Relaxed crystal structures

Co2Ni3 (R-3m), relaxed in r2SCAN:
{"group": "R-3m", "cell": {"a": 2.454, "c": 30.449}, "sites": [["Ni", "3a", 0, 0, 0], ["Ni", "6c", 0, 0, 0.2001], ["Co", "6c", 0, 0, 0.4002]]}

Ni3Rh2 (R-3m), relaxed in r2SCAN:
{"group": "R-3m", "cell": {"a": 2.603, "c": 31.073}, "sites": [["Ni", "3a", 0, 0, 0], ["Ni", "6c", 0, 0, 0.198], ["Rh", "6c", 0, 0, 0.401]]}

Co2Cu3 (R-3m), relaxed in r2SCAN:
{"group": "R-3m", "cell": {"a": 2.483, "c": 31.647}, "sites": [["Cu", "3a", 0, 0, 0], ["Cu", "6c", 0, 0, 0.1999], ["Co", "6c", 0, 0, 0.4002]]}

Co2Rh3 (R-3m), relaxed in r2SCAN:
{"group": "R-3m", "cell": {"a": 2.644, "c": 31.855}, "sites": [["Rh", "3a", 0, 0, 0], ["Rh", "6c", 0, 0, 0.2027], ["Co", "6c", 0, 0, 0.3997]]}
